Relaxed structures: R3m InGaZnO4(11-20) on P42/mnm MgF2(101)

2 cells of InGaZnO4(11-20) on 4 of MgF2(101), with [2-201] along [010]; the film is strained by +4.9% and −2.3% in the plane and −1.4% along its normal. The learned potential PET-MAD placed the film on the substrate, for up to three pairs of terminations. DFT then relaxed up to 6 Å on each side of the interface, with the rest of the substrate held and the rest of the film rigid, and the same atoms of each slab alone.

The interface (128 F, 22 Ga, 22 In, 64 Mg, 88 O and 22 Zn atoms), relaxed in r2SCAN+rVV10:
346
Lattice="-9.1727 0 0 -4.5863 -10.99 0 0 0 51.2" pbc="T T F"
F -8.264 -8.732 6.818
F -3.678 -8.732 6.818
F -7.792 -5.986 6.816
F -3.205 -5.986 6.816
F -8.264 -3.237 6.818
F -3.678 -3.237 6.818
F -7.792 -0.491 6.816
F -3.205 -0.491 6.816
Mg -9.043 -10.267 7.605
Mg -4.457 -10.267 7.605
Mg -11.597 -7.519 7.604
Mg -7.01 -7.519 7.604
Mg -9.043 -4.772 7.605
Mg -4.457 -4.772 7.605
Mg -7.01 -2.024 7.604
Mg -2.424 -2.024 7.604
F -10.572 -9.153 8.271
F -5.986 -9.153 8.271
F -10.069 -6.405 8.272
F -5.483 -6.405 8.272
F -10.572 -3.658 8.271
F -5.986 -3.658 8.271
F -5.483 -0.91 8.272
F -0.896 -0.91 8.272
F -12.857 -10.392 9.395
F -8.271 -10.392 9.395
F -7.782 -7.645 9.395
F -3.196 -7.645 9.395
F -8.271 -4.897 9.395
F -3.684 -4.897 9.395
F -7.782 -2.15 9.395
F -3.196 -2.15 9.395
Mg -11.445 -9.24 10.105
Mg -6.859 -9.24 10.105
Mg -9.193 -6.493 10.105
Mg -4.607 -6.493 10.105
Mg -6.859 -3.745 10.105
Mg -2.273 -3.745 10.105
Mg -9.193 -0.998 10.105
Mg -4.607 -0.998 10.105
F -10.568 -10.834 10.87
F -5.982 -10.834 10.87
F -10.07 -8.087 10.87
F -5.484 -8.087 10.87
F -10.568 -5.339 10.87
F -5.982 -5.339 10.87
F -10.07 -2.592 10.87
F -5.484 -2.592 10.87
F -12.371 -9.308 11.88
F -7.784 -9.308 11.88
F -8.268 -6.561 11.88
F -3.682 -6.561 11.88
F -7.784 -3.813 11.88
F -3.198 -3.813 11.88
F -8.268 -1.066 11.88
F -3.682 -1.066 11.88
Mg -11.466 -10.897 12.645
Mg -6.88 -10.897 12.645
Mg -9.173 -8.15 12.645
Mg -4.586 -8.15 12.645
Mg -6.88 -5.402 12.645
Mg -2.293 -5.402 12.645
Mg -9.173 -2.655 12.645
Mg -4.586 -2.655 12.645
F -10.077 -9.738 13.41
F -5.491 -9.738 13.41
F -10.561 -6.991 13.41
F -5.975 -6.991 13.41
F -10.077 -4.243 13.41
F -5.491 -4.243 13.41
F -5.975 -1.496 13.41
F -1.388 -1.496 13.41
F -12.371 -10.975 14.406
F -7.784 -10.975 14.406
F -8.268 -8.228 14.406
F -3.682 -8.228 14.406
F -7.784 -5.48 14.406
F -3.198 -5.48 14.406
F -8.268 -2.733 14.406
F -3.682 -2.733 14.406
Mg -9.173 -9.817 15.171
Mg -4.586 -9.817 15.171
Mg -11.466 -7.069 15.171
Mg -6.88 -7.069 15.171
Mg -9.173 -4.322 15.171
Mg -4.586 -4.322 15.171
Mg -6.88 -1.574 15.171
Mg -2.293 -1.574 15.171
F -10.561 -8.658 15.936
F -5.975 -8.658 15.936
F -10.077 -5.91 15.936
F -5.491 -5.91 15.936
F -5.975 -3.163 15.936
F -1.388 -3.163 15.936
F -5.491 -0.415 15.936
F -0.905 -0.415 15.936
F -12.854 -9.895 16.932
F -8.268 -9.895 16.932
F -7.784 -7.147 16.932
F -3.198 -7.147 16.932
F -8.268 -4.4 16.932
F -3.682 -4.4 16.932
F -7.784 -1.653 16.932
F -3.198 -1.653 16.932
Mg -11.466 -8.736 17.697
Mg -6.88 -8.736 17.697
Mg -9.173 -5.989 17.697
Mg -4.586 -5.989 17.697
Mg -6.879 -3.241 17.697
Mg -2.293 -3.241 17.697
Mg -9.173 -0.494 17.697
Mg -4.586 -0.494 17.697
F -10.561 -10.325 18.462
F -5.975 -10.325 18.462
F -10.077 -7.577 18.462
F -5.491 -7.577 18.462
F -10.561 -4.83 18.462
F -5.975 -4.83 18.462
F -5.491 -2.083 18.462
F -0.905 -2.083 18.462
F -12.371 -8.815 19.459
F -7.784 -8.815 19.459
F -8.268 -6.067 19.459
F -3.682 -6.067 19.459
F -7.784 -3.32 19.459
F -3.198 -3.32 19.459
F -8.268 -0.572 19.459
F -3.682 -0.572 19.459
Mg -11.466 -10.403 20.223
Mg -6.88 -10.403 20.223
Mg -9.173 -7.656 20.223
Mg -4.586 -7.656 20.223
Mg -6.88 -4.908 20.223
Mg -2.293 -4.908 20.223
Mg -9.173 -2.161 20.223
Mg -4.586 -2.161 20.223
F -10.107 -9.226 21.015
F -5.491 -9.239 21.001
F -10.533 -6.467 21.047
F -5.966 -6.491 21.008
F -10.064 -3.766 20.987
F -5.492 -3.735 20.999
F -5.962 -0.984 21.001
F -1.372 -0.982 20.982
F -12.417 -10.479 21.974
F -7.827 -10.481 21.987
F -8.259 -7.752 21.959
F -3.63 -7.702 22.002
F -7.793 -5.015 21.995
F -3.192 -4.967 22.012
F -8.232 -2.287 21.98
F -3.66 -2.229 21.969
Mg -4.556 -3.803 22.745
Mg -6.913 -1.054 22.723
Mg -2.286 -1.04 22.71
Mg -9.176 -9.262 22.769
Mg -4.592 -9.261 22.788
Mg -6.902 -6.638 22.826
Mg -11.456 -6.517 22.815
Mg -9.144 -3.894 22.777
F -1.36 -2.649 23.358
F -5.86 -8.072 23.548
F -5.562 -5.309 23.494
F -5.887 -2.587 23.51
F -10.167 -10.825 23.551
F -5.554 -10.843 23.551
F -10.574 -8.1 23.587
F -10.194 -5.303 23.713
F -7.971 -6.548 24.414
F -7.843 -1.217 24.444
F -12.733 -9.469 24.528
F -8.31 -9.403 24.53
F -3.254 -1.281 24.465
F -3.663 -3.942 24.605
F -3.292 -6.631 24.717
F -8.27 -3.863 24.669
Mg -2.14 -2.785 25.088
Mg -4.835 -5.544 25.239
Mg -6.78 -2.771 25.206
Mg -9.174 -0.057 25.243
Mg -4.601 -0.13 25.2
Mg -11.455 -8.168 25.332
Mg -9.041 -5.495 25.563
F -0.886 -1.595 25.82
F -5.928 -1.266 26.03
F -9.862 -7.284 26.099
F -6.11 -6.752 26.051
Mg -7.41 -8.889 26.191
F -10.569 -4.217 26.161
F -5.804 -4.134 26.171
F -5.59 -9.687 26.293
O -8.442 -10.48 26.841
F -11.786 -9.109 26.935
O -8.181 -5.439 27.626
Ga -6.501 -6.387 27.933
O -7.465 -8.019 27.992
In -4.405 -9.278 28.092
O -4.787 -7.186 28.131
Zn -9.452 -6.938 28.143
O -2.346 -1.862 28.055
Ga -3.808 -0.748 28.099
O -8.555 -0.417 28.09
O -11.133 -5.988 28.223
In -2.097 -3.945 28.186
Zn -6.965 -1.327 28.298
O -5.174 -1.927 28.442
O -5.904 -9.898 29.526
O -6.212 -5.275 29.548
Zn -8.274 -4.428 29.464
In -0.906 -1.159 29.502
Ga -7.641 -8.986 29.584
In -3.432 -6.559 29.6
O -3.693 -4.269 29.584
Ga -5.392 -3.411 29.627
O -8.521 -10.688 29.691
O -9.446 -8.131 29.701
O -9.964 -3.395 29.722
O -7.219 -2.766 29.684
O -12.347 -8.818 29.776
Zn -10.619 -9.604 29.968
O -7.226 -8.087 31.241
O -4.786 -7.069 31.247
Ga -6.515 -6.246 31.219
O -8.295 -5.484 31.23
O -2.444 -1.586 31.178
In -4.649 -9.333 31.257
Zn -9.573 -6.968 31.312
O -11.3 -6.048 31.283
In -2.308 -3.819 31.267
O -4.986 -2.537 31.306
Zn -7.282 -1.577 31.291
Ga -4.194 -0.779 31.251
O -8.977 -0.593 31.263
O -6.03 -0.019 31.277
O -8.454 -10.79 32.879
Zn -10.685 -9.796 32.879
O -5.941 -9.848 32.879
Ga -7.678 -8.998 32.879
O -12.434 -8.875 32.878
O -9.472 -8.216 32.879
In -3.45 -6.629 32.879
O -6.16 -5.295 32.879
O -3.648 -4.354 32.879
Zn -8.392 -4.301 32.879
Ga -5.385 -3.502 32.879
O -10.141 -3.38 32.878
O -7.179 -2.721 32.879
In -1.157 -1.134 32.879
O -10.619 -10.964 34.512
In -4.596 -9.377 34.511
O -7.307 -8.042 34.511
O -4.794 -7.101 34.512
Zn -9.539 -7.048 34.511
Ga -6.532 -6.25 34.511
O -11.287 -6.127 34.511
O -8.326 -5.469 34.512
In -2.303 -3.882 34.511
O -5.014 -2.547 34.511
Zn -7.245 -1.553 34.511
O -2.501 -1.606 34.512
Ga -4.238 -0.755 34.511
O -8.994 -0.632 34.511
O -8.454 -10.79 36.143
Zn -10.685 -9.796 36.144
O -5.941 -9.848 36.144
Ga -7.678 -8.998 36.143
O -12.434 -8.875 36.143
O -9.472 -8.216 36.144
In -3.45 -6.629 36.143
O -6.16 -5.295 36.143
O -3.648 -4.354 36.144
Zn -8.392 -4.301 36.144
Ga -5.385 -3.502 36.143
O -10.141 -3.38 36.143
O -7.179 -2.721 36.144
In -1.157 -1.134 36.143
O -10.619 -10.964 37.776
In -4.596 -9.377 37.776
O -7.307 -8.042 37.776
O -4.794 -7.101 37.776
Zn -9.539 -7.048 37.776
Ga -6.532 -6.25 37.776
O -11.287 -6.127 37.776
O -8.326 -5.469 37.776
In -2.303 -3.882 37.776
O -5.014 -2.547 37.776
Zn -7.245 -1.553 37.776
O -2.501 -1.606 37.776
Ga -4.238 -0.755 37.776
O -8.994 -0.632 37.776
O -8.454 -10.79 39.408
Zn -10.685 -9.796 39.409
O -5.941 -9.848 39.409
Ga -7.678 -8.998 39.408
O -12.434 -8.875 39.408
O -9.472 -8.216 39.409
In -3.45 -6.629 39.408
O -6.16 -5.295 39.408
O -3.648 -4.354 39.409
Zn -8.392 -4.301 39.409
Ga -5.385 -3.502 39.408
O -10.141 -3.38 39.408
O -7.179 -2.721 39.409
In -1.157 -1.134 39.408
In -4.525 -9.393 41.013
O -7.414 -7.994 41.035
Zn -9.52 -7.052 41.02
O -4.807 -7.133 41.048
Ga -6.541 -6.254 41.012
O -11.267 -6.157 41.038
In -2.232 -3.898 41.013
O -5.121 -2.499 41.035
Zn -7.227 -1.557 41.02
O -2.514 -1.638 41.048
Ga -4.248 -0.759 41.012
O -8.974 -0.662 41.038
O -10.643 -10.907 41.08
O -8.35 -5.412 41.08
O -6.01 -9.905 42.418
O -3.717 -4.41 42.418
O -8.471 -10.805 42.617
O -6.178 -5.31 42.617
Ga -7.733 -9.033 42.659
O -12.429 -8.803 42.732
In -3.461 -6.563 42.742
Ga -5.44 -3.538 42.659
O -10.135 -3.308 42.732
In -1.168 -1.068 42.742
Zn -10.676 -9.786 42.795
O -9.491 -8.147 42.798
Zn -8.382 -4.291 42.795
O -7.197 -2.652 42.798
Zn -9.668 -6.625 44.005
Zn -7.375 -1.13 44.005
In -4.926 -9.165 44.115
Ga -6.558 -6.501 44.111
In -2.633 -3.67 44.115
Ga -4.265 -1.006 44.111
O -7.033 -8.327 44.232
O -11.302 -5.717 44.248
O -4.739 -2.832 44.232
O -9.009 -0.223 44.248
O -4.793 -7.038 44.392
O -8.129 -5.585 44.365
O -2.5 -1.543 44.392
O -5.836 -0.09 44.365

The strained slab of R3m InGaZnO4(11-20) alone (22 Ga, 22 In, 88 O and 22 Zn atoms), relaxed in r2SCAN+rVV10:
154
Lattice="-9.1727 0 0 -4.5863 -10.99 0 0 0 30.24" pbc="T T F"
O -4.794 -7.027 6.879
O -8.129 -5.575 6.908
O -2.501 -1.532 6.879
O -5.836 -0.081 6.908
O -7.037 -8.305 7.042
O -11.299 -5.707 7.014
O -4.744 -2.81 7.042
O -9.006 -0.212 7.014
In -4.923 -9.157 7.151
Ga -6.556 -6.49 7.157
In -2.63 -3.662 7.151
Ga -4.263 -0.996 7.157
Zn -9.67 -6.618 7.267
Zn -7.377 -1.123 7.267
Zn -10.685 -9.772 8.472
O -12.431 -8.792 8.525
O -9.493 -8.141 8.474
In -3.459 -6.554 8.527
Zn -8.392 -4.277 8.471
O -10.138 -3.297 8.525
O -7.2 -2.647 8.474
In -1.166 -1.059 8.527
O -8.466 -10.797 8.649
Ga -7.732 -9.023 8.608
O -6.172 -5.302 8.649
Ga -5.439 -3.528 8.608
O -6.006 -9.892 8.84
O -3.713 -4.397 8.84
O -10.64 -10.9 10.185
O -7.407 -7.987 10.23
O -4.807 -7.126 10.217
Zn -9.525 -7.041 10.245
O -11.268 -6.143 10.224
O -8.347 -5.405 10.185
O -5.114 -2.492 10.23
O -2.514 -1.631 10.217
Zn -7.232 -1.546 10.245
O -8.974 -0.648 10.224
In -4.52 -9.385 10.252
Ga -6.54 -6.244 10.253
In -2.227 -3.89 10.252
Ga -4.247 -0.749 10.253
O -8.451 -10.779 11.855
Zn -10.683 -9.785 11.856
O -5.939 -9.838 11.856
Ga -7.676 -8.987 11.855
O -12.432 -8.864 11.855
O -9.47 -8.206 11.856
In -3.448 -6.619 11.855
O -6.158 -5.284 11.855
Zn -8.39 -4.29 11.856
O -3.646 -4.343 11.856
Ga -5.383 -3.492 11.855
O -10.139 -3.369 11.855
O -7.177 -2.711 11.856
In -1.154 -1.124 11.855
O -10.617 -10.953 13.488
In -4.594 -9.367 13.488
O -7.305 -8.032 13.488
O -4.792 -7.091 13.488
Zn -9.537 -7.038 13.488
Ga -6.529 -6.24 13.488
O -11.285 -6.117 13.487
O -8.324 -5.458 13.488
In -2.301 -3.872 13.488
O -5.012 -2.537 13.488
O -2.499 -1.596 13.488
Zn -7.243 -1.543 13.488
Ga -4.236 -0.745 13.488
O -8.992 -0.622 13.487
O -8.451 -10.779 15.12
Zn -10.683 -9.785 15.12
O -5.939 -9.838 15.121
Ga -7.676 -8.987 15.12
O -12.432 -8.864 15.12
O -9.47 -8.206 15.121
In -3.448 -6.619 15.12
O -6.158 -5.284 15.12
Zn -8.39 -4.29 15.12
O -3.646 -4.343 15.121
Ga -5.383 -3.492 15.12
O -10.139 -3.369 15.12
O -7.177 -2.711 15.121
In -1.154 -1.124 15.12
O -10.617 -10.953 16.753
In -4.594 -9.367 16.753
O -7.305 -8.032 16.753
O -4.792 -7.091 16.753
Zn -9.537 -7.038 16.753
Ga -6.529 -6.24 16.753
O -11.285 -6.117 16.752
O -8.324 -5.458 16.753
In -2.301 -3.872 16.753
O -5.012 -2.537 16.753
O -2.499 -1.596 16.753
Zn -7.243 -1.543 16.753
Ga -4.236 -0.745 16.753
O -8.992 -0.622 16.752
O -8.451 -10.779 18.385
Zn -10.683 -9.785 18.385
O -5.939 -9.838 18.386
Ga -7.676 -8.987 18.385
O -12.432 -8.864 18.385
O -9.47 -8.206 18.386
In -3.448 -6.619 18.385
O -6.158 -5.284 18.385
Zn -8.39 -4.29 18.385
O -3.646 -4.343 18.386
Ga -5.383 -3.492 18.385
O -10.139 -3.369 18.385
O -7.177 -2.711 18.386
In -1.154 -1.124 18.385
In -4.523 -9.383 19.989
O -7.412 -7.984 20.012
O -4.805 -7.122 20.025
Zn -9.518 -7.042 19.996
Ga -6.539 -6.244 19.988
O -11.265 -6.147 20.015
In -2.229 -3.888 19.989
O -5.119 -2.489 20.012
O -2.511 -1.627 20.025
Zn -7.225 -1.547 19.996
O -8.972 -0.652 20.015
Ga -4.246 -0.749 19.988
O -10.641 -10.896 20.057
O -8.348 -5.401 20.057
O -6.008 -9.895 21.394
O -3.715 -4.399 21.394
O -8.469 -10.795 21.593
Ga -7.731 -9.023 21.636
O -6.176 -5.3 21.593
Ga -5.438 -3.528 21.636
O -12.427 -8.793 21.709
In -3.459 -6.552 21.719
O -10.133 -3.298 21.709
In -1.166 -1.057 21.719
Zn -10.674 -9.776 21.772
O -9.489 -8.136 21.774
Zn -8.38 -4.281 21.772
O -7.195 -2.641 21.774
Zn -9.666 -6.614 22.981
Zn -7.373 -1.119 22.981
In -4.924 -9.155 23.091
Ga -6.556 -6.491 23.088
In -2.631 -3.66 23.091
Ga -4.263 -0.996 23.088
O -7.031 -8.316 23.209
O -11.3 -5.707 23.224
O -4.737 -2.821 23.209
O -9.007 -0.212 23.224
O -8.127 -5.574 23.341
O -5.834 -0.079 23.341
O -4.791 -7.027 23.369
O -2.498 -1.532 23.369
